Relaxed structures: Cs2Lu2Bi2S

One point defect at a time was put into Cs2Lu2Bi2S: S vacancy; Lu vacancy. The perfect cell has 35 atoms. Its lattice was held, and the atoms relaxed.

A neutral S vacancy in Cs2Lu2Bi2S (I4/mmm), 35-atom cell, relaxed in r2SCAN:
{"group": "I4/m", "cell": {"a": 11.563, "c": 19.843}, "sites": [["Bi", "4e", 0, 0, 0.3983], ["Bi", "16i", 0.0989, 0.7031, 0.102], ["Cs", "4e", 0, 0, 0.1821], ["Cs", "16i", 0.0987, 0.7001, 0.3201], ["Lu", "4c", 0, 0.5, 0], ["Lu", "8h", 0.0971, 0.1944, 0], ["Lu", "8h", 0.099, 0.2013, 0.5], ["S", "8h", 0.1036, 0.6987, 0.5]]}

A neutral S vacancy in Cs2Lu2Bi2S (I4/mmm), 35-atom cell, relaxed in PBEsol:
{"group": "I4/m", "cell": {"a": 11.433, "c": 19.481}, "sites": [["Bi", "4e", 0, 0, 0.3976], ["Bi", "16i", 0.0988, 0.7032, 0.103], ["Cs", "4e", 0, 0, 0.182], ["Cs", "16i", 0.0985, 0.7001, 0.3206], ["Lu", "4c", 0, 0.5, 0], ["Lu", "8h", 0.0974, 0.1947, 0], ["Lu", "8h", 0.0986, 0.2015, 0.5], ["S", "8h", 0.1042, 0.6987, 0.5]]}

A neutral Lu vacancy in Cs2Lu2Bi2S (I4/mmm), 35-atom cell, relaxed in r2SCAN:
{"group": "C2/m", "cell": {"a": 16.353, "b": 19.843, "c": 11.563, "beta": 135.0}, "sites": [["Bi", "4h", 0, 0.4214, 0.5], ["Bi", "8j", 0.1134, 0.1085, 0.3366], ["Bi", "8j", 0.202, 0.3969, 0.0983], ["Cs", "4h", 0, 0.1825, 0.5], ["Cs", "8j", 0.0943, 0.3206, 0.2912], ["Cs", "8j", 0.1838, 0.1735, 0.0896], ["Lu", "2b", 0, 0.5, 0], ["Lu", "4i", 0.0721, 0, 0.7884], ["Lu", "4i", 0.1172, 0.5, 0.8291], ["Lu", "4i", 0.2068, 0, 0.6217], ["Lu", "4i", 0.2314, 0.5, 0.6198], ["S", "2c", 0, 0, 0.5], ["S", "4i", 0.0973, 0.5, 0.2978], ["S", "4i", 0.1888, 0, 0.0923]]}

A neutral Lu vacancy in Cs2Lu2Bi2S (I4/mmm), 35-atom cell, relaxed in PBEsol:
{"group": "C2/m", "cell": {"a": 16.168, "b": 19.481, "c": 11.433, "beta": 135.0}, "sites": [["Bi", "4h", 0, 0.4195, 0.5], ["Bi", "8j", 0.113, 0.1095, 0.3359], ["Bi", "8j", 0.2033, 0.3958, 0.0999], ["Cs", "4h", 0, 0.1819, 0.5], ["Cs", "8j", 0.0942, 0.321, 0.2905], ["Cs", "8j", 0.1844, 0.1734, 0.09], ["Lu", "2b", 0, 0.5, 0], ["Lu", "4i", 0.0756, 0, 0.7894], ["Lu", "4i", 0.1176, 0.5, 0.8281], ["Lu", "4i", 0.2065, 0, 0.6188], ["Lu", "4i", 0.2287, 0.5, 0.6179], ["S", "2c", 0, 0, 0.5], ["S", "4i", 0.0963, 0.5, 0.2977], ["S", "4i", 0.1863, 0, 0.0912]]}
